Relaxed structures: P-4m2 InGaAs2(112) [zincblende (110)] on Fm-3m RbBr(110)

2 cells of InGaAs2(112) on 3 of RbBr(110), with [11-1] along [1-1-2]; the film is strained by +1.7% and +0.9% in the plane and −0.8% along its normal. The learned potential PET-MAD placed the film on the substrate, for up to three pairs of terminations. DFT then relaxed up to 6 Å on each side of the interface, with the rest of the substrate held and the rest of the film rigid, and the same atoms of each slab alone.

The interface (44 As, 24 Br, 22 Ga, 22 In and 24 Rb atoms), relaxed in r2SCAN+rVV10:
136
Lattice="4.8483 6.8565 0 -9.6966 6.8565 0 0 0 56" pbc="T T F"
Rb -2.432 3.425 7.53
Rb 2.417 3.425 7.53
Br -7.259 6.854 7.515
Br -2.41 6.854 7.515
Br 2.438 6.854 7.515
Rb -2.432 10.281 7.53
Br -4.853 3.432 9.837
Br -0.005 3.432 9.837
Rb -9.69 6.859 9.844
Rb -4.842 6.859 9.844
Rb 0.007 6.859 9.844
Br -4.853 10.288 9.837
Rb -2.424 3.428 12.307
Rb 2.424 3.428 12.307
Br -7.272 6.856 12.307
Br -2.424 6.856 12.307
Br 2.424 6.856 12.307
Rb -2.424 10.285 12.307
Rb 0 0 14.731
Br -4.848 3.428 14.731
Br 0 3.428 14.731
Rb -4.848 6.856 14.731
Rb 0 6.856 14.731
Br -4.848 10.285 14.731
Rb -2.424 3.428 17.155
Rb 2.424 3.428 17.155
Br -7.272 6.856 17.155
Br -2.424 6.856 17.155
Br 2.424 6.856 17.155
Rb -2.424 10.285 17.155
Rb 0 0 19.579
Br -4.848 3.428 19.579
Br 0 3.428 19.579
Rb -4.848 6.856 19.579
Rb 0 6.856 19.579
Br -4.848 10.285 19.579
Rb -2.475 3.47 21.932
Br -7.248 6.815 22.008
Br -2.359 6.941 21.984
Rb -2.365 10.275 22.012
Rb 2.356 3.465 22.087
Br 2.542 6.874 22.094
Br -0.193 3.84 24.183
Rb -4.658 6.591 24.308
Br 0.021 10.189 24.345
Rb 0.135 0.589 24.404
Rb 0.271 6.978 24.698
Br -6.469 9.078 25.344
As -2.48 8.866 27.211
As 2.418 5.543 27.301
As -0.401 1.978 27.483
As -5.259 5.428 27.479
In 2.059 2.949 27.656
In -2.889 6.397 28.029
Ga -0.399 9.903 27.994
Ga 4.459 6.508 28.175
In 1.14 6.226 29.495
In -3.754 9.585 29.462
Ga -1.299 2.777 29.611
Ga -6.142 6.269 29.623
As -6.246 8.745 29.645
As 1.173 8.866 29.552
As -3.626 12.23 29.581
As -1.317 5.264 29.735
As -0.042 1.97 31.606
As -4.889 5.419 31.605
As 2.232 5.285 31.725
Ga -2.525 6.224 31.708
As -2.62 8.717 31.712
Ga -7.368 9.643 31.672
In -0.154 9.639 31.695
In -4.995 13.044 31.699
In -1.34 2.763 33.737
As -1.272 5.394 33.66
In -6.189 6.192 33.737
Ga 1.096 6.188 33.742
As -6.12 8.822 33.66
Ga -3.753 9.617 33.742
As 1.047 8.684 33.819
As -3.802 12.112 33.819
As 2.346 5.368 35.724
As -2.502 8.796 35.724
In -2.571 6.165 35.801
In -7.419 9.594 35.801
Ga -0.135 9.59 35.805
Ga -4.983 13.019 35.805
As -0.184 1.801 35.883
As -5.032 5.23 35.883
As 1.115 8.77 37.787
As -3.733 12.198 37.787
Ga -1.366 2.708 37.869
As -1.415 5.203 37.947
Ga -6.214 6.136 37.869
In 1.047 6.139 37.865
As -6.263 8.632 37.947
In -3.802 9.567 37.865
As -0.115 1.887 39.851
As -4.964 5.315 39.851
Ga -2.596 6.109 39.933
Ga -7.445 9.538 39.933
In -0.184 9.541 39.929
In -5.032 12.969 39.929
As 2.203 5.177 40.01
As -2.645 8.605 40.01
As -1.346 5.289 41.915
As -6.194 8.717 41.915
In -1.415 2.658 41.992
In -6.263 6.087 41.992
Ga 1.021 6.083 41.996
Ga -3.827 9.511 41.996
As 0.972 8.579 42.074
As -3.876 12.007 42.074
As 2.24 5.299 44.009
In -2.644 6.092 44.031
As -2.608 8.727 44.009
In -7.492 9.521 44.031
Ga -0.223 9.491 44.042
Ga -5.071 12.919 44.042
As -0.257 1.712 44.142
As -5.106 5.14 44.142
As 1.057 8.668 46.028
As -3.791 12.096 46.028
Ga -1.431 2.606 46.167
As -1.472 5.097 46.179
Ga -6.28 6.034 46.167
In 0.992 6.032 46.241
As -6.32 8.525 46.179
In -3.856 9.46 46.241
Ga 1.834 2.81 47.68
Ga -3.014 6.239 47.68
In 4.288 6.303 47.755
In -0.561 9.732 47.755
As -0.38 2.001 48.328
As -5.228 5.429 48.328
As 2.073 5.099 48.481
As -2.775 8.527 48.481

The strained slab of P-4m2 InGaAs2(112) [zincblende (110)] alone (44 As, 22 Ga and 22 In atoms), relaxed in r2SCAN+rVV10:
88
Lattice="4.8483 6.8565 0 -9.6966 6.8565 0 0 0 34.56" pbc="T T F"
As 2.383 5.496 6.674
As -2.465 8.924 6.674
As -0.38 1.982 6.818
As -5.229 5.41 6.818
In 1.962 3.01 7.384
In -2.887 6.438 7.384
Ga 4.451 6.49 7.494
Ga -0.397 9.919 7.494
In 1.127 6.204 8.9
In -3.721 9.632 8.9
Ga -1.282 2.784 8.983
Ga -6.131 6.212 8.983
As 1.203 8.842 8.978
As -3.646 12.27 8.978
As -1.335 5.271 9.117
As -6.183 8.699 9.117
As -0.042 1.979 11.004
As -4.891 5.407 11.004
As 2.24 5.28 11.134
Ga -2.522 6.209 11.11
As -2.608 8.709 11.135
Ga -7.37 9.637 11.11
In -0.14 9.627 11.113
In -4.988 13.055 11.113
As -1.265 5.386 13.074
As -6.113 8.814 13.074
In -1.334 2.755 13.151
In -6.182 6.183 13.151
Ga 1.102 6.18 13.155
As 1.053 8.676 13.233
Ga -3.746 9.608 13.155
As -3.795 12.104 13.233
As 2.353 5.359 15.137
As -2.496 8.788 15.137
In -2.564 6.157 15.215
In -7.413 9.585 15.215
Ga -0.129 9.582 15.219
Ga -4.977 13.01 15.219
As -0.178 1.793 15.297
As -5.026 5.221 15.297
As 1.122 8.761 17.201
As -3.726 12.19 17.201
Ga -1.359 2.699 17.283
Ga -6.207 6.127 17.283
In 1.053 6.131 17.279
In -3.795 9.559 17.279
As -1.408 5.195 17.361
As -6.256 8.623 17.361
As -0.109 1.879 19.265
As -4.957 5.307 19.265
Ga -2.59 6.101 19.346
Ga -7.438 9.529 19.346
In -0.177 9.533 19.342
In -5.026 12.961 19.342
As 2.209 5.169 19.424
As -2.639 8.597 19.424
As -1.339 5.28 21.328
As -6.188 8.709 21.328
In -1.408 2.65 21.406
In -6.256 6.078 21.406
Ga 1.028 6.075 21.41
Ga -3.82 9.503 21.41
As 0.979 8.571 21.488
As -3.869 11.999 21.488
As 2.247 5.29 23.423
In -2.638 6.084 23.445
As -2.602 8.719 23.423
In -7.486 9.512 23.445
Ga -0.216 9.482 23.456
Ga -5.065 12.911 23.456
As -0.251 1.703 23.556
As -5.099 5.131 23.556
As 1.064 8.659 25.442
As -3.784 12.087 25.442
Ga -1.425 2.598 25.581
As -1.465 5.088 25.593
Ga -6.273 6.026 25.581
As -6.313 8.517 25.593
In 0.999 6.024 25.654
In -3.85 9.452 25.654
Ga 1.841 2.802 27.094
Ga -3.008 6.23 27.094
In 4.294 6.295 27.169
In -0.554 9.723 27.169
As -0.374 1.992 27.741
As -5.222 5.42 27.741
As 2.08 5.09 27.895
As -2.768 8.518 27.895
